Relaxed surfaces of Cd5Ga5Zr16N8 (R3m)

Miller indices refer to the conventional cell with roughly a = 6.6 Å, c = 92.6 Å. A slab's termination, or an adsorbate's site, needn't be the most stable one. Unless it was free, the lattice is the bulk crystal's, which may come from another functional.

A (0001) slab (10 Cd, 10 Ga, 16 N and 32 Zr atoms), relaxed in r2SCAN with the first 44 atoms held:
68
Lattice="6.5573 0 0 -3.2787 5.6788 0 0 0 43.6254" pbc="T T F"
Zr -1.633 2.843 12.405
Zr 1.633 2.843 12.405
Zr 0 5.671 12.405
Zr 0 0 12.477
Cd 3.279 1.893 14.708
Ga 0 1.96 14.709
Ga -1.581 4.699 14.709
Ga 1.581 4.699 14.709
Zr 0 0 16.943
Zr -1.637 2.841 17.008
Zr 1.637 2.841 17.008
Zr 0 5.676 17.008
N 1.639 0.946 18.247
N 4.919 0.946 18.247
N 0 3.786 18.249
N 3.279 3.787 18.247
Zr 0 1.894 19.486
Zr 3.279 1.893 19.541
Zr -1.638 4.732 19.486
Zr 1.638 4.732 19.486
Cd 0 0 21.788
Ga -1.585 2.871 21.786
Ga 1.585 2.871 21.786
Ga 0 5.617 21.786
Zr 3.279 1.893 24.037
Zr 0 1.895 24.091
Zr -1.638 4.731 24.091
Zr 1.638 4.731 24.091
N 1.639 0.946 25.327
N 4.918 0.946 25.327
N 0 3.786 25.325
N 3.279 3.786 25.327
Zr 0 0 26.623
Zr -1.637 2.841 26.566
Zr 1.637 2.841 26.566
Zr 0 5.676 26.566
Cd 3.279 1.893 28.871
Ga 0 1.969 28.872
Ga -1.574 4.694 28.872
Ga 1.574 4.694 28.872
Zr 0 0 31.112
Zr -1.637 2.841 31.177
Zr 1.637 2.841 31.177
Zr 0 5.676 31.177
Cd 3.279 0.031 7.516
Cd 1.666 2.824 7.516
Cd 4.892 2.824 7.516
Ga 0 0 7.686
Zr 0 1.893 9.922
Zr 3.279 1.893 9.95
Zr -1.64 4.733 9.922
Zr 1.64 4.733 9.922
N 1.623 0.937 11.172
N 4.934 0.937 11.172
N 0 3.786 11.173
N 3.279 3.804 11.172
N 1.629 0.94 32.409
N 4.929 0.94 32.409
N 0 3.786 32.417
N 3.279 3.798 32.409
Zr 0 1.888 33.656
Zr 3.279 1.893 33.653
Zr -1.644 4.735 33.656
Zr 1.644 4.735 33.656
Cd 0 0 36.094
Cd -1.635 2.842 36.092
Cd 1.635 2.842 36.092
Cd 0 5.674 36.092
